Relaxed surfaces of AgPd7 (Fm-3m)

Miller indices refer to the conventional cell with roughly a = 7.9 Å. A slab's termination, or an adsorbate's site, needn't be the most stable one. Unless it was free, the lattice is the bulk crystal's, which may come from another functional.

A (111) slab (3 Ag and 21 Pd atoms, net moment 7.1 μB), relaxed in r2SCAN with the first 8 atoms held:
24
Lattice="5.5637 0 0 -2.7818 4.8183 0 0 0 25.7568" pbc="T T F"
Ag 0 0 11.743
Pd 2.782 0 11.743
Pd -1.391 2.409 11.743
Pd 1.391 2.409 11.743
Pd 0 1.606 14.014
Pd 2.782 1.606 14.014
Pd -1.391 4.015 14.014
Pd 1.391 4.015 14.014
Ag 2.782 1.606 7.067
Pd 0 1.612 7.255
Pd -1.386 4.012 7.255
Pd 1.386 4.012 7.255
Pd 1.404 0.811 9.473
Pd 4.16 0.811 9.473
Pd 0 3.212 9.516
Pd 2.782 3.197 9.473
Pd 1.393 0.804 16.261
Pd 4.171 0.804 16.261
Ag 0 3.212 16.294
Pd 2.782 3.21 16.261
Pd 0 0 18.51
Pd 2.782 0.014 18.543
Pd 1.403 2.402 18.543
Pd 4.161 2.402 18.543

A (100) slab (3 Ag and 21 Pd atoms, net moment 7 μB), relaxed in r2SCAN with the first 8 atoms held:
24
Lattice="5.5637 0 0 0 5.5637 0 0 0 24.2352" pbc="T T F"
Pd 0 0 11.134
Pd 2.782 0 11.134
Pd 0 2.782 11.134
Ag 2.782 2.782 11.134
Pd 1.391 1.391 13.101
Pd 4.173 1.391 13.101
Pd 1.391 4.173 13.101
Pd 4.173 4.173 13.101
Ag 0 0 7.091
Pd 2.782 0 7.279
Pd 0 2.782 7.279
Pd 2.782 2.782 7.307
Pd 1.376 1.376 9.176
Pd 4.187 1.376 9.176
Pd 1.376 4.187 9.176
Pd 4.187 4.187 9.176
Pd 2.782 2.782 15.043
Ag 0 0 15.082
Pd 2.782 0 15.057
Pd 0 2.782 15.057
Pd 1.408 1.408 16.994
Pd 4.156 1.408 16.994
Pd 1.408 4.156 16.994
Pd 4.156 4.156 16.994

A (110) slab (4 Ag and 28 Pd atoms, net moment 9.5 μB), relaxed in r2SCAN:
32
Lattice="5.5637 0 0 0 7.8682 0 0 0 25.5273" pbc="T T F"
Pd 1.382 1.912 7.392
Pd 4.182 1.912 7.392
Ag 2.782 4.05 8.433
Pd 0 3.941 8.648
Pd 0 7.82 8.629
Pd 2.782 7.823 8.662
Pd 1.387 5.892 9.935
Pd 4.177 5.892 9.935
Pd 1.403 1.994 10.031
Pd 4.16 1.994 10.031
Pd 2.782 3.965 11.337
Pd 0 3.96 11.399
Ag 0 7.856 11.384
Pd 2.782 7.855 11.386
Pd 1.389 1.974 12.757
Pd 4.174 1.974 12.757
Pd 1.393 5.908 12.77
Pd 4.171 5.908 12.77
Pd 2.782 0.026 14.128
Pd 0 3.921 14.141
Ag 2.782 3.922 14.143
Pd 0 0.031 14.19
Pd 1.378 5.929 15.496
Pd 4.185 5.929 15.496
Pd 1.395 1.958 15.592
Pd 4.169 1.958 15.592
Pd 2.782 0.007 16.88
Pd 0 3.889 16.866
Pd 2.782 3.886 16.898
Ag 0 0.116 17.094
Pd 1.4 5.846 18.135
Pd 4.164 5.846 18.135

A (331) slab (6 Ag and 42 Pd atoms, net moment 14.2 μB), relaxed in r2SCAN with the first 16 atoms held:
48
Lattice="5.5637 0 0 2.7818 12.1257 0 0 0 24.328" pbc="T T F"
Pd 2.782 3.829 10.81
Pd 5.564 3.829 10.81
Pd 4.173 9.892 10.81
Pd 6.955 9.892 10.81
Ag 0 0 11.713
Pd 2.782 0 11.713
Pd 1.391 6.063 11.713
Pd 4.173 6.063 11.713
Pd 1.391 2.234 12.615
Pd 4.173 2.234 12.615
Pd 2.782 8.297 12.615
Pd 5.564 8.297 12.615
Ag 2.782 4.467 13.518
Pd 5.564 4.467 13.518
Pd 4.173 10.53 13.518
Pd 6.955 10.53 13.518
Pd 5.564 7.05 7.299
Pd 1.382 0.955 7.356
Pd 4.182 0.955 7.356
Pd 2.782 7.06 7.373
Ag 2.782 3.255 7.939
Pd 5.564 3.196 8.143
Pd 4.168 9.276 8.117
Pd 6.959 9.276 8.117
Pd 1.385 5.378 8.986
Pd 4.179 5.378 8.986
Pd 2.782 11.429 8.981
Pd 5.564 11.434 8.996
Pd 1.407 1.6 9.921
Pd 4.157 1.6 9.921
Ag 5.564 7.65 9.92
Pd 2.782 7.641 9.954
Pd 2.782 0.661 14.366
Pd 5.564 0.683 14.423
Pd 4.172 6.724 14.387
Pd 6.955 6.724 14.387
Pd 1.384 2.9 15.362
Pd 4.179 2.9 15.362
Pd 2.782 8.984 15.376
Ag 5.564 8.975 15.419
Pd 2.782 5.052 16.219
Pd 5.564 5.067 16.18
Pd 4.163 11.2 16.182
Pd 6.964 11.2 16.182
Pd 2.782 1.243 16.969
Pd 4.156 7.227 16.994
Pd 6.972 7.227 16.994
Ag 5.564 1.301 17.171
